Relaxed structures: amorphous In73Si14W13 oxide

A learned potential made each cell by melting and quenching, and DFT then relaxed it at 0 K.

A cell of the glass, with its volume free (In26O64Si5W5), relaxed in r2SCAN+rVV10:
100
Lattice="11.0453 0 0 0 11.0453 0 0 0 11.0453" pbc="T T T"
O 2.795 8.747 0.045
O 3.971 2.703 0.148
In 1.85 3.448 0.149
In 4.336 5.557 0.184
In 8.356 1.191 0.374
O 8.35 6.372 0.381
O 0.214 7.297 0.395
O 8.23 3.251 0.514
O 9.08 8.927 0.557
O 2.042 1.213 0.671
O 2.356 5.498 0.722
O 0.43 9.93 0.658
O 0.051 4.329 0.81
Si 7.846 7.89 0.838
Si 10.59 8.637 1.076
W 4.271 1.201 1.229
O 4.707 7.369 1.251
O 5.997 1.612 1.521
In 0.268 0.731 1.727
In 6.817 3.659 1.899
O 4.989 4.645 2.045
In 0.728 6.036 2.062
O 9.324 0.915 2.173
In 3.31 8.681 2.167
O 7.19 8.154 2.29
O 3.814 10.722 2.434
O 7.508 5.465 2.705
O 10.517 8.252 2.661
O 3.529 2.154 2.798
O 0.751 2.604 2.768
In 5.778 6.592 2.971
O 2.058 7.382 3.135
O 1.143 10.659 3.324
O 7.044 10.825 3.467
O 10.759 5.004 3.574
In 3.921 4.009 3.734
O 4.986 8.555 3.721
In 2.798 0.621 4.049
In 8.509 1.266 4.03
O 7.389 3.019 3.957
In 8.756 4.879 4.156
W 6.534 9.343 4.31
W 0.572 3.345 4.359
O 2.009 4.568 4.409
In 10.984 9.356 4.358
O 4.402 5.903 4.474
O 9.885 2.953 4.879
O 7.758 8.16 4.974
O 9.464 10.752 5
O 4.964 2.811 5.14
In 2.57 6.785 5.084
O 1.407 1.915 5.202
O 6.804 5.237 5.36
O 0.713 7.697 5.69
O 5.912 10.016 5.804
O 3.291 0.111 5.899
W 6.322 3.661 5.977
O 9.381 5.657 5.963
O 3.721 7.973 6.456
O 0.608 10.065 6.502
O 7.776 2.878 6.693
O 0.478 3.863 6.787
In 8.331 7.197 6.778
O 2.74 5.498 6.93
In 1.782 0.927 7.113
Si 0.444 8.518 7.106
In 9.543 10.693 7.057
In 4.174 9.854 7.152
In 9.458 4.129 7.335
O 9.824 8.548 7.341
O 5.429 4.355 7.445
In 4.617 6.439 7.492
O 2.888 2.735 7.555
O 6.562 7.079 7.789
O 7.741 10.981 7.78
W 1.879 4.258 7.949
O 10.819 1.052 7.963
O 1.237 8.227 8.447
O 5.723 1.467 8.478
O 2.702 10.788 8.546
O 5.511 9.868 8.729
O 8.876 5.607 8.77
Si 6.568 0.126 8.854
In 4.799 3.094 9.148
O 9.52 3.058 9.112
O 0.866 5.356 9.064
Si 10.685 1.958 9.314
O 1.079 2.711 9.381
O 3.178 4.393 9.45
O 4.057 6.992 9.484
In 7.09 6.229 9.619
In 1.823 7.023 10.026
O 5.92 4.642 10.265
O 7.12 0.067 10.37
In 4.868 8.797 10.445
In 2.026 10.566 10.413
O 6.787 8.097 10.627
O 10.379 1.131 10.66
In 9.517 4.709 10.651
O 4.372 10.937 11.033

A cell of the glass, with its volume free (In26O61Si5W4), relaxed in r2SCAN+rVV10:
96
Lattice="10.7871 0 0 0 10.7871 0 0 0 10.7871" pbc="T T T"
O 6.898 9.544 0.107
O 8.936 2.944 0.189
O 10.503 6.504 0.226
O 2.41 7.561 0.249
O 3.674 4.863 0.458
O 0.554 0.617 0.689
In 8.01 0.654 0.774
In 2.639 0.259 0.888
Si 9.232 7.165 1.053
O 4.388 9.861 1.128
O 3.576 2.07 1.161
O 6.588 3.925 1.372
O 0.439 3.651 1.453
In 2.491 3.745 1.804
O 5.157 7.203 1.817
O 9.599 8.549 1.775
In 5.476 2.048 1.943
In 8.614 3.758 2.083
O 8.864 5.959 2.095
In 6.167 9.044 2.114
In 3.36 8.222 2.207
O 6.64 0.351 2.433
O 1.954 9.792 2.404
O 8.952 1.535 2.485
In 0.229 1.711 2.613
In 5.442 5.305 2.554
In 0.298 8.899 3.171
O 3.251 5.146 3.301
O 1.964 2.42 3.428
O 1.89 7.306 3.374
O 5.176 3.305 3.602
O 7.585 8.823 3.641
In 8.033 0.097 4.045
O 4.617 8.831 3.983
O 10.483 0.109 4.05
O 8.706 3.97 4.107
O 0.371 5.209 4.094
O 6.718 5.813 4.166
In 9.009 6.071 4.217
W 1.95 5.796 4.51
O 4.285 0.639 4.63
O 10.236 7.772 4.646
In 3.537 2.542 4.897
In 6.867 3.525 5.056
In 6.521 7.736 5.119
Si 4.566 9.965 5.188
O 7.222 1.522 5.274
Si 10.476 0.249 5.709
O 2.426 4.296 5.662
O 6.086 9.726 5.833
O 1.929 6.86 6.049
O 8.357 6.884 6.144
O 9.001 10.463 6.115
O 4.996 6.8 6.189
O 0.818 9.966 6.224
O 10.684 1.73 6.335
O 5.07 3.435 6.367
O 3.543 9.515 6.427
In 0.134 8.027 6.571
O 2.688 1.78 6.835
O 10.304 4.841 6.819
O 7.552 4.535 6.864
In 7.115 0.374 7.037
In 1.363 3.464 7.252
In 5.619 5.255 7.375
In 3.603 7.652 7.411
W 8.921 5.683 7.543
In 2.27 10.669 7.695
In 4.38 2.308 8.032
O 5.343 0.548 8.09
O 10.014 7.167 8.218
In 9.723 1.636 8.285
O 7.758 2.02 8.258
O 1.804 8.279 8.349
O 7.784 9.334 8.303
O 7.05 6.644 8.404
O 0.486 0.211 8.744
O 4.012 6.026 8.699
O 0.269 3.018 8.891
O 2.952 3.59 8.887
O 5.244 8.49 9.112
O 5.392 4.019 9.222
O 8.767 4.894 9.215
O 1.293 5.651 9.346
W 7.022 8.196 9.387
O 3.124 0.18 9.602
Si 3.858 4.713 9.656
In 7.207 3.315 9.914
W 1.121 7.373 9.871
O 9.196 0.2 10.017
In 5.14 10.556 10.017
Si 10.736 10.553 10.21
O 0.172 8.963 10.337
In 10.562 4.327 10.364
O 6.252 1.533 10.762
O 8.019 7.312 10.764

A cell of the glass, with its volume free (In26O64Si5W5), relaxed in r2SCAN+rVV10:
100
Lattice="10.8498 0 0 0 10.8498 0 0 0 10.8498" pbc="T T T"
In 4.358 6.009 0.05
O 3.575 10.053 0.281
O 5.843 4.128 0.424
In 1.23 4.749 0.407
Si 2.415 8.946 0.429
O 8.608 10.056 0.678
O 8.54 4.654 0.842
In 6.56 8.759 0.815
O 5.677 6.978 1.234
In 3.789 1.07 1.374
O 9.912 1.74 1.502
O 2.774 5.628 1.482
O 6.264 10.786 1.529
W 7.934 0.605 1.656
O 10.298 8.454 1.724
Si 5.938 3.493 1.933
O 10.653 5.665 1.871
O 1.275 3.309 1.956
O 2.341 8.572 2.01
O 1.656 0.802 2.124
Si 9.079 5.321 2.242
O 7.044 2.295 2.323
O 4.413 2.93 2.262
Si 0.466 1.947 2.407
In 0.901 7.209 2.633
O 8.281 6.593 2.824
O 6.497 4.538 3.022
O 4.118 10.675 3.044
O 6.136 8.715 3.126
In 3.028 4.329 3.173
In 6.222 6.62 3.225
O 8.442 0.111 3.31
O 9.286 4.225 3.489
In 2.061 10.124 3.484
Si 5.122 9.717 3.905
O 0.058 1.996 3.978
O 1.705 5.951 4.026
O 4.514 5.714 4.148
O 0.745 8.614 4.218
In 7.664 3.052 4.288
In 0.179 4.516 4.687
O 3.999 8.841 4.766
O 2.106 3.611 4.891
O 6.028 10.559 4.962
O 5.579 2.913 5.073
O 2.233 0.296 5.22
In 3.175 6.896 5.194
O 8.919 8.184 5.295
In 8.162 10.212 5.357
O 8.068 1.51 5.698
In 1.226 1.986 5.795
O 10.451 6.265 5.816
W 10.748 8.361 5.932
O 7.719 4.322 6.039
In 5.567 4.773 5.99
In 8.326 6.341 6.135
O 6.299 6.811 6.112
O 10.288 10.07 6.063
In 5.791 1.329 6.323
O 1.954 8.117 6.335
In 3.168 9.933 6.545
O 10.481 3.593 6.619
O 3.78 5.611 6.78
O 7.445 9.585 7.306
O 4.228 0.617 7.416
In 8.665 2.698 7.372
O 0.661 0.985 7.479
O 2.297 3.017 7.591
O 10.848 7.991 7.707
In 6.128 8.028 7.936
O 4.973 3.765 8.009
In 10.6 5.313 8.018
O 4.145 8.665 7.985
O 6.859 1.504 8.113
W 3.203 4.383 8.122
O 1.772 5.733 8.188
O 8.755 6.229 8.196
In 2.065 7.809 8.464
O 2.008 9.993 8.512
O 9.558 1.355 8.936
In 7.927 10.749 9.042
W 0.517 0.225 9.059
O 7.942 3.756 9.136
O 5.829 6.435 9.326
In 4.407 10.561 9.268
O 9.88 9.773 9.375
In 6.079 2.742 9.64
O 6.263 9.556 9.74
O 10.813 4.147 9.803
O 3.188 4.458 9.959
In 7.692 5.7 9.964
O 1.158 1.362 10.187
O 0.051 7.036 10.272
O 4.559 1.521 10.353
O 2.849 7.625 10.403
In 9.355 2.86 10.562
O 8.289 7.666 10.724
O 7.66 1.57 10.805
W 9.995 8.446 10.83
O 0.967 9.512 10.754

A cell of the glass, with its volume free (In26O64Si5W5), relaxed in r2SCAN+rVV10:
100
Lattice="10.9267 0 0 0 10.9267 0 0 0 10.9267" pbc="T T T"
O 1.148 7.376 0.123
O 2.947 2.435 0.21
O 7.245 5.79 0.637
In 6.485 7.71 0.721
In 1.569 1.077 0.991
In 4.915 2.198 0.959
O 3.382 8.609 1.051
O 5.893 9.698 1.051
O 4.627 4.426 1.225
O 8.653 8.109 1.188
O 8.219 0.574 1.314
O 10.545 5.954 1.31
In 2.423 4.223 1.541
O 9.196 3.357 1.59
Si 0.871 6.961 1.7
O 3.643 0.306 1.775
In 9.687 9.905 1.89
In 8.705 5.573 2.082
W 4.333 9.632 2.146
O 1.255 2.723 2.354
O 2.052 6.116 2.449
O 0.416 0.136 2.459
O 0.376 8.288 2.534
O 5.443 7.567 2.625
O 5.775 1.967 2.833
In 4.868 5.586 3.045
In 7.329 0.65 3.254
O 3.582 3.901 3.545
O 6.864 4.632 3.509
O 8.087 6.997 3.545
O 8.629 9.903 3.645
O 5.646 10.156 3.623
O 3.227 9.295 3.672
In 0.066 2.042 3.789
O 9.552 4.826 3.943
In 1.224 9.704 3.886
O 8.867 2.231 4.036
In 6.824 8.494 4.207
In 4.601 2.299 4.552
W 8.01 3.777 4.617
O 2.915 0.995 4.676
O 4.034 6.086 4.99
O 0.219 0.344 5.129
In 2.448 4.521 5.158
In 9.226 6.597 5.175
O 6.647 2.847 5.4
O 0.12 8.605 5.36
O 7.567 0.326 5.472
O 0.815 3.109 5.545
In 4.084 10.228 5.471
O 5.164 8.413 5.677
In 9.41 10.182 5.678
O 1.188 5.906 5.94
O 2.581 8.104 5.947
O 8.165 8.385 5.858
Si 4.029 7.308 6.043
O 5.212 0.915 6.108
O 8.534 4.626 6.192
O 3.977 3.597 6.301
In 1.768 1.276 6.436
W 0.879 7.499 6.684
W 6.932 1.275 6.961
O 10.046 6.956 7.06
O 8.575 2.075 7.163
In 10.178 3.426 7.196
O 2.846 10.562 7.178
O 4.094 6.833 7.599
O 9.758 9.878 7.747
Si 4.418 3.259 7.841
O 5.896 2.564 7.908
In 8.326 8.294 7.937
O 0.454 1.748 8.009
O 6.505 7.471 8.103
O 6.824 10.867 8.129
O 3.182 2.208 8.25
O 0.503 4.568 8.287
O 1.352 7.814 8.374
Si 5.047 7.566 8.728
In 3.763 0.217 8.948
O 4.469 4.395 8.959
O 4.259 8.985 9.116
In 10.543 0.237 9.236
In 1.571 3.051 9.456
O 9.465 7.213 9.601
O 8.655 1.161 9.751
O 9.269 4.047 9.838
In 10.912 5.752 9.99
O 7.74 9.024 9.963
In 2.359 8.657 10.091
O 1.904 10.723 10.07
O 5.099 6.859 10.218
O 5.179 0.877 10.281
In 7.029 0.021 10.447
In 5.801 4.827 10.431
Si 9.144 8.426 10.6
O 10.868 1.887 10.705
O 1.606 4.697 10.655
O 10.243 9.625 10.728
W 8.836 2.692 10.897
O 6.966 2.946 10.923

A cell of the glass, with its volume free (In26O61Si5W4), relaxed in r2SCAN+rVV10:
96
Lattice="10.9442 0 0 0 10.9442 0 0 0 10.9442" pbc="T T T"
O 9.408 5.955 0.141
O 9.914 8.424 0.121
O 4.63 8.125 0.17
O 8.9 2.318 0.288
O 2.092 6.287 0.266
In 5.562 6.278 0.301
O 7.363 7.607 0.293
In 6.193 9.415 0.381
O 0.243 0.422 0.523
O 3.265 0.903 0.821
Si 4.173 2.257 0.83
O 5.762 1.867 1.003
O 0.41 3.337 0.986
O 6.542 4.628 0.96
O 1.405 8.876 1.042
O 7.717 10.776 0.975
In 0.265 6.936 1.218
In 3.148 7.746 1.581
In 8.154 5.603 1.839
In 1.937 10.724 1.898
O 4.013 3.331 2.043
O 4.504 6.242 2.319
In 6.296 3.184 2.59
O 3.524 9.488 2.63
O 6.115 9.865 2.608
Si 7.54 10.784 2.607
O 10.074 6.039 2.725
O 8.275 3.791 2.899
O 1.75 6.768 2.882
In 2.94 4.878 3.02
In 10.307 3.826 3.121
O 7.212 1.28 3.316
O 7.44 6.844 3.411
O 8.729 10.03 3.367
O 1.322 3.77 3.606
Si 4.767 9.869 3.601
O 1.177 0.195 3.686
O 4.501 0.366 4.185
O 10.126 1.958 4.2
In 5.505 6.581 4.182
O 5.78 4.45 4.424
In 9.225 7.052 4.434
O 4.999 8.598 4.592
In 10.316 10.496 4.6
In 1.356 1.98 4.793
O 3.315 5.916 4.932
In 1.664 7.384 4.918
O 10.727 8.445 4.855
In 8.256 1.833 5.082
O 9.598 4.904 5.071
O 3.257 2.752 5.186
O 6.435 2.455 5.872
In 4.564 1.323 5.99
Si 6.101 4.055 5.994
O 2.592 8.842 6.127
O 8.583 0.055 6.204
O 0.486 0.571 6.227
In 2.814 4.453 6.337
O 0.611 6.196 6.306
O 5.745 6.785 6.353
O 0.912 3.483 6.451
O 8.636 7.267 6.463
W 10.249 4.312 6.649
O 7.311 4.935 6.66
In 4.587 8.546 6.739
O 5.347 10.505 6.826
O 9.282 2.768 6.867
O 4.821 4.15 7.031
In 1.844 10.348 7.318
O 3.159 1.083 7.525
W 7.206 6.7 7.577
In 10.521 7.505 7.599
In 9.939 0.792 7.721
In 7.085 10.446 7.829
O 6.476 8.372 8.01
O 9.946 5.244 8.104
O 10.828 9.619 8.09
O 2.197 4.961 8.31
O 3.596 7.448 8.363
O 6.512 2.351 8.788
O 8.709 7.453 8.882
O 8.515 0.196 9.112
In 5.357 3.938 9.104
O 6.638 5.788 9.062
O 0.022 2.105 9.174
O 0.998 7.361 9.205
W 2.597 6.344 9.329
In 3.844 0.642 9.438
O 2.327 10.187 9.367
O 5.743 10.721 9.772
O 4.147 5.396 10.025
In 0.549 9.439 10.123
O 3.959 2.673 10.195
In 7.209 1.345 10.416
Si 8.819 7.361 10.496
W 10.624 2.071 10.931

A cell of the glass, with its volume free (In26O64Si5W5), relaxed in r2SCAN+rVV10:
100
Lattice="10.9107 0 0 0 10.9107 0 0 0 10.9107" pbc="T T T"
W 10.51 2.049 0.003
O 5.484 0.503 0.125
In 7.098 2.096 0.145
O 7.605 6.837 0.119
W 3.39 7.084 0.147
O 0.649 3.607 0.252
W 3.813 1.365 0.373
O 6.896 4.253 0.369
O 8.974 0.981 0.549
O 0.676 9.516 0.633
O 5.102 6.586 0.75
In 9.288 9.836 0.852
O 0.566 1.204 1.272
In 4.89 4.375 1.26
O 3.217 2.741 1.47
O 9.241 5.26 1.521
O 2.915 8.022 1.613
O 3.568 0.066 1.696
O 3.02 5.492 1.667
In 6.575 7.633 1.82
O 7.473 9.532 1.946
O 6.338 1.988 2.107
In 1.573 4.024 2.119
In 5.7 10.813 2.248
In 1.852 9.832 2.252
O 10.017 10.147 2.815
O 5.109 8.848 2.915
O 0.551 6.088 3.001
O 10.853 3.19 3.1
O 5.444 4.866 3.221
In 10.806 1.149 3.394
O 7.522 6.642 3.375
In 2.78 6.552 3.545
In 9.818 4.892 3.581
O 1.714 0.332 3.845
O 2.691 4.147 3.923
O 7.893 4.109 3.861
O 1.843 8.557 3.917
Si 6.775 5.314 3.981
In 8.276 10.08 4.04
In 7.021 2.254 4.082
O 6.442 0.24 4.219
O 9.014 1.246 4.497
In 0.082 7.551 4.51
Si 5.126 8.652 4.546
O 4.53 2.191 4.632
O 4.48 7.169 4.793
O 6.677 8.732 5.047
O 9.448 8.834 5.226
W 3.169 3.188 5.375
O 9.649 6.011 5.416
O 1.75 6.255 5.378
O 4.279 9.801 5.351
In 2.047 10.062 5.517
O 6.675 5.608 5.612
O 1.641 2.4 5.824
In 7.976 7.349 5.778
In 5.235 0.763 6.125
O 6.966 2.134 6.221
O 3.569 4.603 6.41
O 0.931 8.37 6.425
In 9.373 1.556 6.546
O 0.207 0.324 6.673
In 4.959 6.172 6.789
Si 1.756 6.977 6.815
O 3.887 2.083 7.152
O 9.269 3.478 7.248
O 3.222 7.329 7.411
In 10.219 9.408 7.408
O 2.83 10.485 7.392
O 8.485 10.756 7.456
In 9.742 5.514 7.607
O 8.98 7.621 7.633
In 7.217 3.534 7.797
O 0.851 6.07 7.819
O 5.934 7.758 7.795
In 1.788 1.332 7.91
O 5.809 10.619 7.85
In 4.261 9.126 8.045
O 5.546 4.638 8.124
Si 7.259 0.011 8.565
O 1.893 3.339 8.638
In 3.911 3.622 8.664
O 7.926 5.371 8.819
O 0.659 9.149 8.924
O 7.277 1.611 9.009
In 7.553 7.753 9.151
O 0.008 1.379 9.347
In 1.233 5.052 9.664
O 7.536 9.811 9.719
O 10.108 5.492 9.852
O 2.745 0.954 9.97
O 3.295 5.483 9.985
O 3.903 8.441 10.018
Si 0.414 8.452 10.334
O 4.816 2.876 10.485
O 1.411 7.126 10.534
O 9.706 8.223 10.525
O 9.024 3.244 10.56
W 8.524 5.169 10.824
